Relaxed structures: Ti2CSb

In Ti2CSb, every Ti atom was replaced by Sc or Zr. Each began in the structure of Ti2CSb, and the atoms and the lattice relaxed within its symmetry.

Ti2CSb (P63/mmc), relaxed in r2SCAN+SOC (our DFT code):
{"group": "P6_3/mmc", "cell": {"a": 3.242, "c": 13.118}, "sites": [["C", "2a", 0, 0, 0], ["Sb", "2c", "1/3", "2/3", 0.25], ["Ti", "4f", "1/3", "2/3", 0.5825]]}

Ti2CSb (P63/mmc), relaxed in TM (VASP):
{"group": "P6_3/mmc", "cell": {"a": 3.212, "c": 13.115}, "sites": [["C", "2a", 0, 0, 0], ["Sb", "2c", "1/3", "2/3", 0.25], ["Ti", "4f", "1/3", "2/3", 0.5835]]}

Sc2CSb (P63/mmc), relaxed in rev-vdW-DF2 (VASP):
{"group": "P6_3/mmc", "cell": {"a": 3.403, "c": 14.223}, "sites": [["C", "2a", 0, 0, 0], ["Sb", "2c", "1/3", "2/3", 0.25], ["Sc", "4f", "1/3", "2/3", 0.5839]]}

Sc2CSb (P63/mmc), relaxed in r2SCAN+SOC (our DFT code):
{"group": "P6_3/mmc", "cell": {"a": 3.424, "c": 14.185}, "sites": [["C", "2a", 0, 0, 0], ["Sb", "2c", "1/3", "2/3", 0.25], ["Sc", "4f", "1/3", "2/3", 0.5843]]}

Sc2CSb (P63/mmc), relaxed in TM (VASP):
{"group": "P6_3/mmc", "cell": {"a": 3.394, "c": 14.186}, "sites": [["C", "2a", 0, 0, 0], ["Sb", "2c", "1/3", "2/3", 0.25], ["Sc", "4f", "1/3", "2/3", 0.5847]]}

Zr2CSb (P63/mmc), relaxed in rev-vdW-DF2 (VASP):
{"group": "P6_3/mmc", "cell": {"a": 3.437, "c": 13.968}, "sites": [["C", "2a", 0, 0, 0], ["Sb", "2c", "1/3", "2/3", 0.25], ["Zr", "4f", "1/3", "2/3", 0.5875]]}

Zr2CSb (P63/mmc), relaxed in r2SCAN+SOC (our DFT code):
{"group": "P6_3/mmc", "cell": {"a": 3.462, "c": 13.902}, "sites": [["C", "2a", 0, 0, 0], ["Sb", "2c", "1/3", "2/3", 0.25], ["Zr", "4f", "1/3", "2/3", 0.5877]]}

Zr2CSb (P63/mmc), relaxed in TM (VASP):
{"group": "P6_3/mmc", "cell": {"a": 3.409, "c": 14.011}, "sites": [["C", "2a", 0, 0, 0], ["Sb", "2c", "1/3", "2/3", 0.25], ["Zr", "4f", "1/3", "2/3", 0.588]]}

Zr2CSb (P63/mmc), relaxed in LDA (CP2K):
{"group": "P6_3/mmc", "cell": {"a": 3.39, "c": 13.801}, "sites": [["C", "2a", 0, 0, 0], ["Sb", "2c", "1/3", "2/3", 0.25], ["Zr", "4f", "1/3", "2/3", 0.5875]]}

Sc2CSb (P63/mmc), held on the lattice of Ti2CSb, relaxed in r2SCAN (our DFT code):
{"group": "P6_3/mmc", "cell": {"a": 3.241, "c": 13.125}, "sites": [["C", "2a", 0, 0, 0], ["Sb", "2c", "1/3", "2/3", 0.25], ["Sc", "4f", "1/3", "2/3", 0.5877]]}

Sc2CSb (P63/mmc), held on the lattice of Ti2CSb, relaxed in PBEsol (our DFT code):
{"group": "P6_3/mmc", "cell": {"a": 3.207, "c": 13.066}, "sites": [["C", "2a", 0, 0, 0], ["Sb", "2c", "1/3", "2/3", 0.25], ["Sc", "4f", "1/3", "2/3", 0.5877]]}

Sc2CSb (P63/mmc), held on the lattice of Ti2CSb, relaxed in rev-vdW-DF2 (VASP):
{"group": "P6_3/mmc", "cell": {"a": 3.236, "c": 13.117}, "sites": [["C", "2a", 0, 0, 0], ["Sb", "2c", "1/3", "2/3", 0.25], ["Sc", "4f", "1/3", "2/3", 0.5877]]}

Sc2CSb (P63/mmc), held on the lattice of Ti2CSb, relaxed in r2SCAN+SOC (our DFT code):
{"group": "P6_3/mmc", "cell": {"a": 3.242, "c": 13.118}, "sites": [["C", "2a", 0, 0, 0], ["Sb", "2c", "1/3", "2/3", 0.25], ["Sc", "4f", "1/3", "2/3", 0.5877]]}

Sc2CSb (P63/mmc), held on the lattice of Ti2CSb, relaxed in TM (VASP):
{"group": "P6_3/mmc", "cell": {"a": 3.212, "c": 13.112}, "sites": [["C", "2a", 0, 0, 0], ["Sb", "2c", "1/3", "2/3", 0.25], ["Sc", "4f", "1/3", "2/3", 0.5881]]}

Sc2CSb (P63/mmc), held on the lattice of Ti2CSb, relaxed in HSE06 (our DFT code):
{"group": "P6_3/mmc", "cell": {"a": 3.217, "c": 13.069}, "sites": [["C", "2a", 0, 0, 0], ["Sb", "2c", "1/3", "2/3", 0.25], ["Sc", "4f", "1/3", "2/3", 0.5877]]}
